Relaxed structures: F-43m ZrCoBi(110) on F-43m InP(110)

1 cell of ZrCoBi(110) on 1 of InP(110), with [1-10] along [1-10]; the film is strained by −4.6% and −4.6% in the plane and +3.9% along its normal. The learned potential PET-MAD placed the film on the substrate, for up to three pairs of terminations. DFT then relaxed up to 6 Å on each side of the interface, with the rest of the substrate held and the rest of the film rigid, and the same atoms of each slab alone.

The interface (11 Bi, 11 Co, 11 In, 11 P and 11 Zr atoms), relaxed in r2SCAN+rVV10:
55
Lattice="4.162 0 0 0 5.886 0 0 0 60.48" pbc="T T F"
P 2.079 4.235 7.197
In 4.16 5.468 7.858
In 2.084 2.93 9.417
P 0.002 1.466 9.517
P 2.082 4.383 11.551
In 0.002 5.865 11.611
P 0 1.472 13.657
In 2.081 2.943 13.657
In 0 0 15.738
P 2.081 4.415 15.738
P 0 1.472 17.819
In 2.081 2.943 17.819
In 0 0 19.9
P 2.081 4.415 19.9
P 0 1.472 21.981
In 2.081 2.943 21.981
In 0.001 5.838 24.001
P 2.082 4.376 24.111
P 0.002 1.506 26.016
In 2.083 2.977 26.293
In 0.003 5.841 27.925
P 2.084 4.217 28.546
Bi 0.004 1.598 30.408
Co 2.085 3.17 30.479
Zr 0.004 4.555 30.474
Co 0.004 0.158 32.698
Zr 2.085 1.61 32.69
Bi 2.086 4.529 32.74
Bi 0.004 1.572 34.963
Co 2.085 3.099 34.974
Zr 0.005 4.545 34.983
Co 0.005 0.152 37.23
Zr 2.084 1.606 37.23
Bi 2.087 4.517 37.23
Bi 0.006 1.574 39.496
Co 2.086 3.095 39.496
Zr 0.003 4.549 39.496
Co 0.005 0.152 41.762
Zr 2.084 1.606 41.763
Bi 2.087 4.517 41.763
Bi 0.006 1.574 44.029
Co 2.086 3.095 44.028
Zr 0.003 4.549 44.029
Co 0.005 0.152 46.294
Zr 2.084 1.606 46.295
Bi 2.087 4.517 46.295
Co 2.085 3.083 48.515
Zr 0.003 4.532 48.511
Bi 0.004 1.556 48.581
Bi 2.084 4.528 50.719
Co 0.003 0.122 50.815
Zr 2.084 1.604 50.902
Co 2.082 3.071 52.867
Zr 0 4.506 52.927
Bi 0.002 1.518 53.345

The strained slab of F-43m ZrCoBi(110) alone (11 Bi, 11 Co and 11 Zr atoms), relaxed in r2SCAN+rVV10:
33
Lattice="4.162 0 0 0 5.886 0 0 0 38.4" pbc="T T F"
Bi 0.008 1.435 7.557
Zr 0.008 4.434 8.042
Co 2.089 3.044 8.083
Co 0.008 0.147 10.102
Zr 2.089 1.658 10.064
Bi 2.089 4.575 10.227
Bi 0.008 1.58 12.376
Co 2.089 3.112 12.425
Zr 0.009 4.553 12.434
Co 0.009 0.166 14.666
Zr 2.089 1.621 14.667
Bi 2.091 4.531 14.667
Bi 0.01 1.588 16.933
Co 2.091 3.109 16.932
Zr 0.007 4.564 16.933
Co 0.009 0.166 19.198
Zr 2.089 1.621 19.199
Bi 2.091 4.531 19.199
Bi 0.01 1.588 21.465
Co 2.091 3.109 21.465
Zr 0.007 4.564 21.465
Co 0.009 0.166 23.731
Zr 2.089 1.621 23.731
Bi 2.091 4.531 23.731
Zr 0.008 4.547 25.947
Bi 0.009 1.571 26.018
Co 2.089 3.097 25.951
Bi 2.088 4.543 28.155
Co 0.007 0.136 28.251
Zr 2.088 1.618 28.339
Co 2.086 3.086 30.303
Zr 0.005 4.52 30.363
Bi 0.006 1.533 30.781
